Relaxed structures: Al0.25Ga0.75As/GaAs0.5P0.5 on GaAs(001)

Each layer is strained to the substrate's lattice, and an alloy is one quasirandom cell.

A superlattice of the two layers (Al7As38Ga41P10), relaxed in r2SCAN:
96
Lattice="7.9917 0 0 0 7.9917 0 0 0 33.3038" pbc="T T T"
Ga 0 3.999 0.749
Ga 3.997 4.033 0.721
Al 0.013 7.989 0.739
Ga 3.988 7.954 0.708
As 2.007 4.002 2.149
As 5.987 4.003 2.145
As 2.006 7.985 2.145
As 5.989 7.985 2.124
Al 2.009 1.997 3.543
Ga 5.984 1.994 3.542
Al 2.001 5.994 3.555
Ga 5.992 5.998 3.555
As 0.001 1.996 4.946
As 3.996 1.997 4.962
As 0.001 5.995 4.959
As 3.997 5.994 4.963
Ga 7.989 0.001 6.368
Ga 4.001 3.997 6.371
Ga 7.988 3.995 6.366
Ga 4 7.991 6.373
As 1.997 0.003 7.781
As 5.995 0.001 7.783
As 1.998 3.993 7.779
As 5.994 3.995 7.782
Al 1.996 1.999 9.191
Ga 5.993 1.999 9.192
Ga 1.997 5.993 9.188
Ga 5.994 5.992 9.19
As -0.001 1.995 10.6
As 3.995 1.996 10.6
As 3.998 5.995 10.603
As 7.989 5.997 10.601
Ga 4.002 0.002 12.018
Al 7.986 0.001 12.013
Ga 3.998 3.994 12.011
Ga 7.989 3.996 12.005
As 1.993 0.002 13.417
As 5.997 0.001 13.438
As 1.995 3.993 13.417
As 5.995 3.993 13.421
Al 1.99 1.997 14.826
Al 1.999 5.994 14.814
Ga 5.99 5.983 14.838
Ga 5.999 2.007 14.85
As 3.984 2.007 16.234
As 0.01 5.984 16.232
As 3.985 5.984 16.234
As 0.009 2.005 16.259
Ga 3.995 0.001 17.626
Ga 7.991 7.976 17.643
Ga 0.04 4.009 17.677
Ga 3.956 3.995 17.66
P 2.006 4.005 19.019
As 5.986 4.005 19.038
As 2.005 7.984 19.038
As 5.985 7.982 19.041
Ga 5.992 2 20.424
Ga 2 2.054 20.371
Ga 2.041 5.938 20.406
Ga 5.947 5.991 20.46
As 0.017 2.015 21.802
As 3.979 2.013 21.801
As 0.015 5.978 21.798
P 3.978 5.977 21.787
Ga 3.943 7.937 23.129
Ga 0.003 4 23.228
Ga 3.992 4.049 23.177
Ga 0.055 7.989 23.18
P 2.013 4.011 24.511
P 5.978 4.012 24.51
P 2.015 7.976 24.511
As 5.98 7.978 24.509
Ga 2.049 2.001 25.796
Ga 5.941 2.051 25.843
Ga 2.001 5.991 25.842
Ga 5.991 5.943 25.888
As 0.015 2.013 27.178
P 3.979 2.014 27.174
P 0.016 5.977 27.173
P 3.981 5.979 27.173
Ga 3.942 3.999 28.505
Ga 0.003 7.937 28.505
Ga 3.992 7.99 28.456
Ga 0.056 4.05 28.556
P 2.017 4.014 29.899
As 5.977 4.014 29.879
As 2.014 7.977 29.887
As 5.977 7.973 29.881
Ga 2 2.045 31.224
Ga 5.994 2.002 31.251
Ga 2.056 5.95 31.28
Ga 5.934 5.989 31.311
As 0.008 2.003 32.645
As 3.991 2.005 32.644
As 0.006 5.989 32.644
P 3.988 5.986 32.667
